Relaxed structures from a DFT study of one triplet O2 molecule in amorphous SiOCN with 11% H (modelled as Si40O40N18C10H14)

They can include metastable forms, forms that only their symmetry keeps from distorting, and reference structures, such as a clean host or a free molecule. Many lattices were held, and may come from another functional. Learned potentials proposed many of the starting structures, and made any amorphous part.

A cell of the film with one added O2 (10 C, 14 H, 18 N, 42 O and 40 Si atoms, net moment 2 μB), relaxed in r2SCAN+rVV10:
124
Lattice="11.8071 -0.0246 -0.1788 -0.0242 11.4162 0.0065 -0.1796 0.0069 11.4107" pbc="T T T"
O 10.586 7.378 -0.127
Si 10.058 10.125 -0.091
Si 5.222 6.205 -0.024
O 5.907 7.716 -0.044
C 0.748 0.797 0.061
C 2.256 3.483 0.061
Si 9.025 7.555 0.304
Si 7.716 4.764 0.353
C 3.335 6.577 0.367
O 7.001 1.015 0.488
Si 10.785 3.928 0.479
H 3.854 10.592 0.574
N 1.553 9.349 0.656
C 4.294 9.601 0.663
O 4.014 1.287 0.781
Si 1.288 2.334 1.118
N 6.119 5.095 1.067
Si 2.968 8.414 1.145
Si 2.652 5.108 1.337
H 5.149 9.643 1.35
O 7.02 0.199 1.402
C 9.193 4.316 1.39
N 10.858 10.018 1.428
Si 0.701 10.67 1.385
O 11.761 3.078 1.516
H 9.048 3.365 1.922
N 9.187 7.698 1.997
H 9.304 5.102 2.15
Si 3.872 1.66 2.348
O 2.316 2.221 2.415
Si 5.409 4.248 2.429
O 3.873 4.761 2.389
H 0.335 5.394 2.401
H 8.342 7.847 2.544
Si 10.475 8.733 2.515
O 5.156 2.62 2.569
C 1.379 5.528 2.681
O 2.718 8.086 2.717
O 0.031 7.934 2.915
O 1.282 11.096 2.853
Si 1.445 7.263 3.319
O 3.808 0.442 3.41
H 1.591 4.797 3.472
H 8.397 1.765 3.632
N 6.384 4.437 3.8
H 9.291 3.228 4.041
H 6.696 5.384 4.012
O 9.911 9.257 3.95
Si 2.352 0.05 4.09
C 8.614 2.467 4.452
H 1.67 2.306 4.592
O 10.368 0.267 4.903
O 1.569 7.555 4.923
O 2.562 10.077 4.914
Si 7.062 3.362 4.984
C 1.693 1.399 5.211
Si 10.442 10.097 5.214
H 0.636 1.143 5.351
Si 9.556 1.463 5.684
O 6.029 2.315 5.7
H 8.861 7.585 5.749
Si 1.601 9.012 5.652
O 0.133 9.676 5.722
O 7.527 4.421 6.092
H 0.742 6.332 6.175
N 8.09 7.103 6.204
O 9.491 9.753 6.482
O 10.686 2.25 6.567
O 9.97 5.067 6.633
O 8.498 0.72 6.682
Si 8.422 5.517 6.811
Si 2.338 1.94 6.892
O 3.9 1.565 7.031
N 0.764 5.683 6.953
N 6.818 9.772 6.955
O 2.385 3.564 7.07
O 5.593 7.349 7.144
O 2.074 8.708 7.144
Si 5.451 1.964 7.179
Si 7.047 8.066 7.176
Si 8.32 10.62 7.22
O 3.582 5.898 7.267
Si 2.22 5.085 7.593
Si 11.218 5.171 7.666
O 4.063 10.294 7.774
O 6.07 0.65 7.902
Si 11.514 2.138 7.968
N 1.22 1.329 8.119
O 5.812 3.207 8.15
Si 5.641 10.511 8.065
Si 4.603 6.699 8.264
O 7.995 5.377 8.365
Si 2.878 9.348 8.381
N -0.029 3.762 8.736
O 10.685 6.247 8.789
N 7.583 7.914 8.827
O 8.483 10.51 8.833
O 10.669 1.173 8.966
N 2.104 5.307 9.318
C 3.698 7.992 9.303
N 1.774 10.218 9.411
Si 7.317 6.366 9.459
Si 1.64 0.511 9.641
Si 5.844 3.903 9.603
C 5.526 5.72 9.584
Si 7.627 9.393 9.682
N 5.963 9.914 9.671
O 3.092 1.231 9.84
Si 1 4.26 10.132
Si 2.442 6.828 10.087
N 0.888 7.579 10.114
O 11.058 9.795 10.199
Si 11.316 6.569 10.25
O 4.739 3.154 10.513
O 7.224 3.747 10.507
Si 0.779 9.242 10.456
Si 10.646 1.254 10.588
Si 4.872 8.895 10.553
O 10.168 2.774 10.849
Si 3.468 2.325 10.97
N 8.007 6.261 11.024
O 9.491 0.27 11.131
N 8.481 9.152 11.131
N -0.171 5.079 11.179

A cell of the film with one added O2 (10 C, 14 H, 18 N, 42 O and 40 Si atoms, net moment 2 μB), relaxed in r2SCAN+rVV10:
124
Lattice="11.8071 -0.0246 -0.1788 -0.0242 11.4162 0.0065 -0.1796 0.0069 11.4107" pbc="T T T"
O 10.6 7.371 -0.13
O 5.924 7.727 -0.057
Si 10.053 10.125 -0.1
Si 5.238 6.217 -0.03
C 0.74 0.796 0.067
C 2.253 3.486 0.066
C 3.373 6.595 0.349
Si 9.039 7.549 0.31
Si 7.707 4.765 0.376
Si 10.769 3.93 0.472
H 3.854 10.608 0.521
C 4.298 9.621 0.627
N 1.548 9.341 0.654
O 4.011 1.298 0.8
Si 1.281 2.341 1.126
N 6.105 5.104 1.085
Si 2.986 8.433 1.131
Si 2.67 5.14 1.3
H 5.153 9.68 1.312
C 9.19 4.322 1.405
N 10.851 10.033 1.419
Si 0.699 10.667 1.386
O 11.758 3.099 1.516
H 0.547 6.2 1.568
H 9.054 3.376 1.944
N 9.221 7.693 2.003
H 9.316 5.113 2.157
C 1.238 5.786 2.311
Si 3.85 1.664 2.367
O 2.293 2.218 2.435
Si 5.378 4.265 2.449
O 3.832 4.78 2.407
Si 10.454 8.786 2.538
O 5.122 2.639 2.596
H 8.382 7.779 2.572
O 2.748 8.137 2.71
H 0.661 5.012 2.808
O 1.291 11.083 2.852
O 0.047 8.104 3.056
Si 1.45 7.332 3.287
O 3.805 0.433 3.416
H 8.396 1.749 3.637
N 6.367 4.442 3.815
O 9.823 9.316 3.942
H 9.292 3.212 4.036
H 6.692 5.386 4.025
Si 2.34 11.408 4.106
C 8.614 2.454 4.453
H 1.492 2.123 4.616
O 2.075 4.427 4.629
O 0.882 4.155 4.723
O 10.402 0.262 4.929
O 1.629 7.484 4.91
O 2.577 10.002 4.888
Si 7.062 3.358 4.986
Si 10.44 10.085 5.215
C 1.682 1.271 5.269
H 0.677 0.896 5.496
Si 1.605 8.952 5.634
Si 9.567 1.457 5.689
O 6.028 2.315 5.706
O 0.123 9.596 5.668
H 8.888 7.576 5.77
O 7.542 4.411 6.094
H 0.771 6.306 6.184
N 8.108 7.089 6.203
O 9.515 9.743 6.502
O 10.693 2.252 6.569
O 9.992 5.06 6.618
O 8.508 0.707 6.681
Si 8.441 5.504 6.812
Si 2.343 1.908 6.917
N 6.833 9.756 6.946
N 0.79 5.713 7.006
O 3.91 1.559 7.051
O 2.376 3.531 7.129
O 5.607 7.332 7.138
O 2.059 8.696 7.141
Si 5.462 1.957 7.187
Si 7.061 8.051 7.173
Si 8.332 10.608 7.222
O 3.606 5.858 7.278
Si 2.235 5.066 7.621
Si 11.225 5.172 7.667
O 4.067 10.281 7.756
O 6.083 0.634 7.889
Si 11.514 2.133 7.974
Si 5.648 10.496 8.046
N 1.214 1.313 8.143
O 5.834 3.191 8.166
Si 4.62 6.684 8.261
O 8.02 5.361 8.37
Si 2.879 9.339 8.368
N -0.028 3.758 8.731
O 10.67 6.262 8.767
N 7.596 7.9 8.825
O 8.49 10.497 8.835
O 10.656 1.177 8.969
N 2.116 5.295 9.337
C 3.706 7.983 9.283
N 1.781 10.206 9.412
Si 7.337 6.353 9.461
Si 5.849 3.895 9.616
C 5.546 5.714 9.586
Si 1.638 0.499 9.658
Si 7.633 9.38 9.679
N 5.971 9.904 9.652
O 3.091 1.218 9.859
Si 0.994 4.25 10.13
Si 2.453 6.827 10.081
N 0.891 7.566 10.113
Si 11.307 6.564 10.225
O 11.059 9.791 10.195
O 4.727 3.158 10.513
O 7.217 3.736 10.539
Si 4.878 8.893 10.532
Si 0.778 9.231 10.452
Si 10.633 1.25 10.59
O 10.145 2.762 10.864
Si 3.464 2.325 10.979
N 11.595 5.034 10.95
N 8.012 6.254 11.036
O 9.472 0.265 11.12
N 8.485 9.14 11.131

A cell of the film with one added O2 (10 C, 14 H, 18 N, 42 O and 40 Si atoms, net moment 2 μB), relaxed in r2SCAN+rVV10:
124
Lattice="11.8071 -0.0246 -0.1788 -0.0242 11.4162 0.0065 -0.1796 0.0069 11.4107" pbc="T T T"
O 10.63 7.373 -0.111
O 5.95 7.713 -0.054
Si 10.091 10.121 -0.096
Si 5.262 6.203 -0.029
C 0.781 0.794 0.055
C 2.3 3.478 0.06
Si 7.754 4.756 0.344
Si 9.063 7.547 0.304
C 3.384 6.578 0.36
Si 10.824 3.924 0.478
N 1.594 9.351 0.649
C 4.337 9.603 0.648
H 3.896 10.592 0.552
O 4.065 1.279 0.773
Si 1.328 2.331 1.113
N 6.16 5.091 1.062
Si 3.012 8.419 1.137
Si 2.709 5.108 1.323
H 5.192 9.65 1.333
C 9.229 4.313 1.38
N 10.894 10.016 1.421
Si 0.736 10.668 1.378
O -0.005 3.1 1.694
H 9.083 3.366 1.919
N 9.229 7.692 1.996
H 9.327 5.108 2.13
Si 3.916 1.652 2.339
H 0.4 5.451 2.298
O 2.359 2.211 2.407
Si 5.454 4.241 2.423
O 3.917 4.755 2.385
Si 10.516 8.731 2.509
O 5.2 2.612 2.563
C 1.429 5.548 2.632
H 8.39 7.828 2.555
O 2.771 8.099 2.711
O 1.317 11.094 2.846
O 0.086 7.954 2.911
Si 1.497 7.271 3.303
O 3.848 0.434 3.402
H 1.585 4.799 3.418
H 8.306 1.602 3.7
N 6.429 4.425 3.793
H 9.258 3.063 3.897
O 9.948 9.252 3.943
H 6.749 5.369 4.01
Si 2.389 0.046 4.083
O 10.617 5.523 4.093
O 11.128 4.423 4.27
C 8.595 2.375 4.429
H 1.715 2.305 4.583
O 10.421 0.252 4.915
O 1.622 7.54 4.912
O 2.596 10.072 4.907
Si 7.089 3.334 4.972
C 1.73 1.397 5.201
Si 10.484 10.079 5.214
H 0.671 1.145 5.334
Si 1.644 8.998 5.643
Si 9.586 1.443 5.682
O 6.037 2.31 5.694
H 8.89 7.548 5.733
O 0.171 9.647 5.718
O 7.589 4.382 6.075
H 0.76 6.344 6.197
N 8.122 7.076 6.203
O 9.53 9.73 6.478
O 10.707 2.25 6.563
O 8.538 0.699 6.687
O 9.992 5.036 6.694
Si 8.446 5.491 6.819
Si 2.363 1.939 6.887
N 6.858 9.757 6.947
O 3.922 1.564 7.045
N 0.787 5.69 6.971
O 2.403 3.565 7.056
O 5.627 7.337 7.138
O 2.117 8.695 7.135
Si 5.475 1.957 7.177
Si 7.083 8.05 7.17
Si 8.361 10.599 7.216
O 3.612 5.892 7.264
Si 2.247 5.083 7.592
Si 11.249 5.169 7.697
O 4.101 10.286 7.763
O 6.103 0.641 7.888
Si 11.54 2.136 7.964
N 1.245 1.326 8.111
O 5.848 3.201 8.144
Si 5.679 10.501 8.053
Si 4.636 6.692 8.26
O 7.995 5.358 8.363
Si 2.915 9.343 8.372
N 0.009 3.755 8.745
O 10.713 6.249 8.811
N 7.619 7.904 8.821
O 8.525 10.493 8.829
O 10.696 1.171 8.963
N 2.143 5.301 9.318
C 3.736 7.988 9.296
N 1.807 10.214 9.399
Si 7.345 6.362 9.459
Si 1.67 0.507 9.632
Si 5.879 3.897 9.597
C 5.556 5.714 9.584
Si 7.665 9.382 9.677
N 6.003 9.908 9.66
O 3.121 1.226 9.835
Si 1.042 4.253 10.135
Si 2.483 6.825 10.084
N 0.928 7.574 10.117
O 11.094 9.79 10.195
Si 11.358 6.567 10.265
O 4.771 3.149 10.502
O 7.257 3.733 10.505
Si 4.912 8.891 10.543
Si 0.816 9.239 10.451
Si 10.676 1.25 10.585
O 10.204 2.77 10.849
Si 3.507 2.317 10.964
N 8.046 6.254 11.018
O 9.518 0.266 11.126
N 8.519 9.142 11.126
N -0.129 5.073 11.182

A cell of the film with one added O2 (10 C, 14 H, 18 N, 42 O and 40 Si atoms, net moment 2 μB), relaxed in r2SCAN+rVV10:
124
Lattice="11.2097 -0.1051 0.1623 -0.1026 11.5566 -0.0833 0.1609 -0.0828 11.475" pbc="T T T"
H 6.253 1.82 0.179
Si 4.42 4.361 0.153
Si 5.143 7.069 0.185
O -0.004 1.267 0.345
C 6.147 0.739 0.365
Si 0.535 9.835 0.445
O 10.268 9.059 0.452
Si 3.445 9.276 0.486
Si 8.219 7.212 0.602
N 1.833 8.722 0.618
C 6.685 6.169 0.74
Si 7.917 0.333 0.95
Si 4.339 0.582 0.956
H 0.316 3.725 1.041
O 4.491 8.204 1.131
O 8.806 1.682 1.31
O 3.825 10.629 1.325
H 1.673 8.152 1.451
Si 10.394 1.685 1.784
N 0.039 3.252 1.898
N 4.843 4.253 1.895
O 0.502 10.417 1.995
O 8.854 7.204 2.062
O 4.063 1.695 2.173
O 7.777 10.94 2.2
Si 6.145 5.356 2.291
N 7.617 4.642 2.844
Si 4.49 3.025 3.105
Si 8.748 5.952 3.08
N 10.487 0.74 3.203
O 10.16 5.248 3.178
Si 11.181 4.045 3.477
O 5.791 6.479 3.451
Si 10.873 10.708 3.484
O 6.871 8.914 3.57
Si 7.896 10.17 3.618
O 5.943 2.795 3.841
O 8.395 2.075 3.945
O 1.143 5.069 3.941
H 0.77 7.97 3.895
N 9.542 9.63 3.88
Si 7.442 3.383 4.007
O 3.445 9.263 4.242
Si 6.679 7.513 4.369
Si 9.855 1.635 4.493
H 2.368 3.013 4.527
O 10.753 2.982 4.639
C 8.424 6.871 4.584
C 3.407 3.308 4.734
O 3.791 10.346 4.696
O 0.564 10.93 4.732
C 0.272 7.724 4.843
Si 9.677 8.227 4.939
O 7.415 11.045 4.93
H 3.808 2.447 5.303
Si 0.601 5.931 5.27
N 7.885 4.061 5.51
H 0.755 8.368 5.595
O 5.884 7.816 5.745
Si 8.7 5.562 5.79
N 9.794 0.635 5.875
O 4.106 5.983 6.013
Si 3.183 4.64 6.183
N 10.363 5.262 6.195
Si 8.202 0.207 6.309
O 1.741 5.441 6.319
Si 11.288 -0.098 6.38
O 9.166 8.671 6.439
O 7.402 1.591 6.652
O 0.822 1.305 6.837
Si 4.844 7.193 6.818
Si 7.772 3.153 6.957
O 7.941 6.134 7.071
O 0.052 10.445 7.322
O 8.251 10.823 7.537
O 3.336 3.857 7.645
O 4.116 8.446 7.555
H 3.247 11.334 7.588
Si 10.506 4.495 7.729
H 1.581 7.648 7.822
Si 8.622 9.255 7.843
N 9.195 3.396 7.912
N 6.565 3.891 7.937
O 0.561 3.663 7.978
O 5.505 6.369 8.028
Si 6.885 5.568 8.14
Si 0.614 2.065 8.279
O 7.183 8.736 8.447
N 3.154 10.879 8.488
C 1.639 8.323 8.683
Si 0.292 9.578 8.742
O 10.557 5.726 8.823
Si 3.276 9.195 8.756
O 4.771 2.122 9.007
Si 3.319 2.923 9.012
N 2.073 1.726 9.075
C 9.799 8.71 9.2
Si 6.163 2.893 9.272
O 7.513 1.941 9.438
N 10.421 1.549 9.463
Si 9.021 2.625 9.474
C 7.754 6.195 9.579
Si 9.543 6.739 9.574
H 1.496 7.706 9.583
Si 2.497 0.224 9.845
Si 7.037 7.87 9.807
O 5.511 7.72 10.235
C 0.77 10.766 10.212
O 3.723 9.393 10.345
N 6.004 3.912 10.648
Si 10.683 0.349 10.7
H 6.272 0.226 10.824
C 3.1 3.611 10.761
N 8.813 3.788 10.765
H 2.403 4.46 10.768
Si 7.422 4.89 10.871
Si 9.266 9.435 10.855
O 3.449 0.671 11.14
H 9.665 4.266 11.058
N 9.06 11.131 11.074
O 9.689 6.523 11.215
N 7.862 8.539 11.231
H 2.602 2.774 11.251
O 4.185 5.857 11.464

A cell of the film with one added O2 (10 C, 14 H, 18 N, 42 O and 40 Si atoms, net moment 2 μB), relaxed in r2SCAN+rVV10:
124
Lattice="11.2097 -0.1051 0.1623 -0.1026 11.5566 -0.0833 0.1609 -0.0828 11.475" pbc="T T T"
Si 4.425 4.343 0.145
H 6.266 1.824 0.175
Si 5.13 7.054 0.176
C 6.149 0.744 0.356
O 10.273 9.048 0.443
Si 0.531 9.849 0.442
O 11.197 1.15 0.515
Si 3.461 9.284 0.48
Si 8.2 7.209 0.607
N 1.844 8.765 0.637
C 6.674 6.161 0.738
Si 7.911 0.324 0.947
Si 4.347 0.581 0.949
H 0.319 3.69 1.053
O 4.477 8.184 1.124
O 1.093 6.019 1.162
O 8.797 1.673 1.31
O 3.871 10.623 1.323
H 1.699 8.251 1.508
Si 10.381 1.669 1.791
N 0.026 3.232 1.911
N 4.834 4.248 1.891
O 0.481 10.418 1.996
O 8.855 7.185 2.06
O 4.06 1.693 2.164
O 7.767 10.93 2.196
Si 6.135 5.35 2.289
N 7.605 4.635 2.843
Si 4.481 3.02 3.1
Si 8.737 5.94 3.084
N 10.467 0.727 3.209
O 10.138 5.223 3.211
O 5.78 6.472 3.448
Si 11.174 4.026 3.489
Si 10.858 10.698 3.489
O 6.863 8.904 3.565
Si 7.886 10.162 3.615
O 5.933 2.791 3.84
O 8.385 2.07 3.946
H 0.745 7.938 3.87
N 9.53 9.618 3.88
Si 7.432 3.377 4.007
O 1.135 5.051 3.952
Si 6.668 7.506 4.367
Si 9.842 1.625 4.5
H 2.36 2.999 4.523
C 8.412 6.864 4.584
O 10.749 2.964 4.652
C 3.397 3.298 4.729
O 0.551 10.919 4.735
C 0.263 7.711 4.832
Si 9.667 8.217 4.938
O 7.405 11.037 4.927
H 3.802 2.438 5.296
Si 0.594 5.92 5.274
N 7.879 4.054 5.509
H 0.76 8.366 5.564
O 5.869 7.81 5.741
Si 8.694 5.555 5.791
N 9.782 0.625 5.88
O 4.1 5.969 6.006
Si 3.176 4.628 6.179
N 10.356 5.258 6.201
Si 8.189 0.198 6.309
O 1.736 5.434 6.325
Si 11.277 -0.105 6.383
O 9.162 8.662 6.439
O 7.394 1.583 6.651
O 0.811 1.299 6.835
Si 4.834 7.18 6.814
Si 7.77 3.145 6.956
O 7.931 6.128 7.07
O 0.043 10.438 7.324
O 8.236 10.813 7.537
O 3.338 3.838 7.638
O 4.102 8.429 7.552
H 3.236 11.323 7.585
Si 10.502 4.489 7.733
H 1.567 7.631 7.838
Si 8.613 9.247 7.842
N 9.193 3.387 7.91
N 6.564 3.882 7.937
O 0.559 3.658 7.983
O 5.493 6.355 8.023
Si 6.876 5.56 8.138
Si 0.613 2.059 8.278
O 7.173 8.727 8.445
N 3.146 10.866 8.484
C 1.629 8.315 8.691
Si 0.282 9.571 8.743
O 10.55 5.719 8.829
Si 3.269 9.184 8.753
O 4.785 2.096 8.99
Si 3.332 2.896 9
N 2.076 1.712 9.065
C 9.789 8.703 9.198
Si 6.169 2.878 9.27
O 7.52 1.93 9.437
N 10.423 1.546 9.466
Si 9.024 2.62 9.474
C 7.743 6.188 9.575
Si 9.529 6.733 9.57
H 1.484 7.707 9.597
Si 2.491 0.211 9.84
Si 7.029 7.864 9.807
O 5.503 7.711 10.231
C 0.763 10.764 10.208
O 3.726 9.385 10.339
N 6.011 3.896 10.647
Si 10.679 0.344 10.701
C 3.125 3.57 10.749
H 2.423 4.408 10.734
H 6.274 0.233 10.814
N 8.818 3.784 10.764
Si 7.423 4.883 10.87
Si 9.261 9.425 10.855
O 3.444 0.648 11.139
H 9.672 4.263 11.052
N 9.057 11.122 11.074
H 2.625 2.736 11.242
O 9.659 6.521 11.211
N 7.851 8.538 11.233
O 4.18 5.836 11.44
O 1.007 5.869 11.439

A cell of the film with one added O2 (10 C, 14 H, 18 N, 42 O and 40 Si atoms, net moment 2 μB), relaxed in r2SCAN+rVV10:
124
Lattice="11.2097 -0.1051 0.1623 -0.1026 11.5566 -0.0833 0.1609 -0.0828 11.475" pbc="T T T"
O 0.857 5.891 0.09
H 6.283 1.783 0.191
Si 4.442 4.304 0.159
Si 5.149 7.014 0.19
C 6.167 0.703 0.373
O 0.006 1.213 0.369
O 10.29 9.011 0.46
Si 3.477 9.243 0.496
Si 0.548 9.81 0.458
Si 8.217 7.171 0.622
N 1.86 8.724 0.653
C 6.692 6.121 0.753
Si 7.93 0.284 0.964
Si 4.364 0.54 0.965
H 0.331 3.65 1.067
O 4.494 8.142 1.14
O 8.816 1.633 1.327
O 1.245 5.956 1.25
O 3.887 10.582 1.339
H 1.713 8.216 1.527
Si 10.401 1.629 1.808
N 0.047 3.192 1.927
N 4.852 4.21 1.905
O 0.5 10.38 2.012
O 8.866 7.151 2.077
O 4.078 1.653 2.179
O 7.787 10.89 2.213
Si 6.154 5.31 2.305
N 7.625 4.595 2.858
Si 4.498 2.982 3.115
Si 8.757 5.902 3.098
N 10.486 0.688 3.226
O 10.164 5.19 3.208
Si 11.189 3.989 3.503
O 5.8 6.431 3.464
Si 10.877 10.659 3.506
O 6.883 8.863 3.583
Si 7.905 10.121 3.632
O 5.949 2.755 3.856
H 0.763 7.892 3.884
N 9.55 9.579 3.897
O 8.398 2.026 3.962
Si 7.45 3.337 4.022
O 1.15 5.006 3.976
Si 6.688 7.465 4.384
Si 9.857 1.585 4.515
H 2.376 2.961 4.536
C 8.434 6.822 4.6
O 10.756 2.929 4.665
C 3.413 3.258 4.743
C 0.283 7.67 4.848
O 0.571 10.88 4.751
O 7.425 10.996 4.944
Si 9.687 8.177 4.954
H 3.817 2.397 5.309
Si 0.613 5.88 5.295
N 7.9 4.013 5.525
H 0.783 8.328 5.576
Si 8.713 5.514 5.808
O 5.889 7.767 5.758
N 9.801 0.585 5.895
O 4.122 5.926 6.021
Si 3.195 4.586 6.195
N 10.374 5.219 6.221
Si 8.209 0.157 6.326
O 1.756 5.396 6.345
Si 11.296 -0.145 6.398
O 9.181 8.621 6.455
O 7.413 1.543 6.668
Si 4.853 7.137 6.83
O 0.83 1.26 6.85
Si 7.789 3.105 6.972
O 7.947 6.088 7.085
O 0.063 10.399 7.34
O 4.119 8.386 7.567
O 8.257 10.772 7.554
H 3.248 11.279 7.599
O 3.357 3.795 7.652
Si 10.521 4.449 7.752
N 9.211 3.348 7.928
H 1.584 7.59 7.853
Si 8.632 9.206 7.858
O 0.578 3.618 7.999
N 6.582 3.841 7.952
O 5.51 6.313 8.042
Si 6.894 5.519 8.154
Si 0.632 2.019 8.294
O 7.192 8.686 8.459
N 3.164 10.823 8.5
C 1.646 8.273 8.707
O 10.571 5.678 8.85
Si 3.286 9.141 8.769
Si 0.301 9.531 8.759
O 4.804 2.055 9.007
Si 3.35 2.855 9.015
N 2.094 1.67 9.081
C 9.808 8.663 9.215
Si 6.187 2.837 9.285
N 10.442 1.506 9.482
O 7.538 1.89 9.453
Si 9.042 2.58 9.491
C 7.763 6.147 9.591
Si 9.549 6.693 9.588
H 1.501 7.663 9.612
Si 7.048 7.824 9.821
Si 2.51 0.17 9.856
O 5.523 7.673 10.246
C 0.781 10.723 10.224
O 3.742 9.343 10.354
Si 10.697 0.304 10.717
N 6.03 3.855 10.662
H 2.442 4.373 10.743
H 6.293 0.191 10.831
C 3.141 3.533 10.761
N 8.835 3.743 10.781
Si 7.441 4.842 10.885
Si 9.279 9.386 10.871
H 9.689 4.219 11.076
N 9.075 11.083 11.09
O 3.463 0.608 11.154
O 9.679 6.483 11.23
N 7.869 8.499 11.248
H 2.637 2.702 11.256
O 4.199 5.796 11.45

A cell of the film with one added O2 (10 C, 14 H, 18 N, 42 O and 40 Si atoms, net moment 2 μB), relaxed in r2SCAN+rVV10:
124
Lattice="11.2097 -0.1051 0.1623 -0.1026 11.5566 -0.0833 0.1609 -0.0828 11.475" pbc="T T T"
H 6.223 1.895 0.131
Si 4.39 4.438 0.106
Si 5.114 7.146 0.138
C 6.116 0.814 0.318
O 10.238 9.136 0.406
Si 3.415 9.352 0.44
Si 0.505 9.912 0.399
O 11.173 1.238 0.462
Si 8.19 7.289 0.555
N 1.802 8.798 0.573
C 6.656 6.246 0.694
Si 7.886 0.409 0.903
Si 4.309 0.658 0.909
H 0.268 3.809 0.994
O 4.46 8.279 1.085
O 8.774 1.757 1.263
O 3.795 10.705 1.278
H 1.642 8.228 1.405
Si 10.361 1.761 1.738
N 4.813 4.33 1.849
N 0.003 3.33 1.852
O 0.472 10.494 1.949
O 8.826 7.28 2.015
O 4.033 1.773 2.126
Si 6.115 5.433 2.245
O 7.747 11.016 2.152
N 7.587 4.72 2.798
Si 8.718 6.03 3.034
Si 4.46 3.102 3.058
O 10.129 5.326 3.137
N 10.457 0.817 3.156
Si 11.151 4.121 3.432
O 5.76 6.557 3.403
Si 10.843 10.784 3.438
O 6.841 8.991 3.523
Si 7.866 10.247 3.57
O 5.914 2.873 3.794
H 0.732 8.039 3.837
N 9.512 9.707 3.833
O 8.367 2.154 3.899
O 1.115 5.145 3.894
Si 7.413 3.461 3.96
O 3.361 9.277 4.138
Si 6.648 7.591 4.322
Si 9.827 1.712 4.448
H 2.339 3.087 4.481
C 8.393 6.949 4.537
O 10.727 3.056 4.594
O 3.827 10.329 4.554
C 3.377 3.384 4.688
O 0.534 11.006 4.686
C 0.241 7.801 4.791
Si 9.647 8.304 4.892
O 7.386 11.123 4.882
Si 0.572 6.008 5.222
H 3.779 2.524 5.257
N 7.854 4.139 5.463
H 0.733 8.449 5.533
Si 8.67 5.639 5.743
O 5.851 7.893 5.697
N 9.764 0.712 5.829
O 4.077 6.058 5.967
Si 3.153 4.716 6.136
N 10.333 5.34 6.148
Si 11.258 -0.022 6.334
Si 8.171 0.284 6.262
O 1.711 5.518 6.273
O 9.137 8.748 6.392
O 7.372 1.668 6.604
O 0.792 1.38 6.791
Si 4.814 7.269 6.772
Si 7.742 3.231 6.91
O 7.91 6.211 7.024
O 0.021 10.521 7.276
O 4.086 8.522 7.509
O 8.22 10.9 7.49
H 3.222 11.413 7.545
O 3.305 3.934 7.599
Si 10.476 4.572 7.682
H 1.55 7.726 7.775
Si 8.592 9.332 7.796
N 9.165 3.473 7.864
O 0.531 3.739 7.931
N 6.535 3.968 7.89
O 5.474 6.445 7.982
Si 6.855 5.645 8.093
Si 0.584 2.142 8.233
O 7.153 8.813 8.4
N 3.124 10.955 8.444
C 1.609 8.399 8.636
Si 3.245 9.272 8.71
Si 0.262 9.655 8.695
O 10.527 5.803 8.776
N 2.043 1.803 9.029
O 4.741 2.2 8.96
Si 3.288 3 8.966
Si 6.133 2.97 9.226
C 9.769 8.787 9.153
N 10.391 1.626 9.416
O 7.483 2.018 9.391
Si 8.991 2.702 9.427
C 7.724 6.272 9.532
Si 9.513 6.816 9.527
H 1.465 7.782 9.536
Si 2.466 0.301 9.799
Si 7.007 7.947 9.76
O 5.482 7.798 10.189
C 0.74 10.843 10.166
O 3.692 9.468 10.299
N 5.974 3.988 10.602
Si 10.653 0.426 10.654
C 3.069 3.688 10.715
N 8.784 3.865 10.718
H 2.373 4.537 10.722
H 6.24 0.3 10.777
Si 7.392 4.967 10.825
Si 9.236 9.511 10.808
H 9.636 4.346 11.005
N 9.029 11.207 11.027
O 3.419 0.747 11.094
H 2.572 2.852 11.206
O 9.659 6.599 11.168
N 7.832 8.616 11.184
O 4.156 5.933 11.414
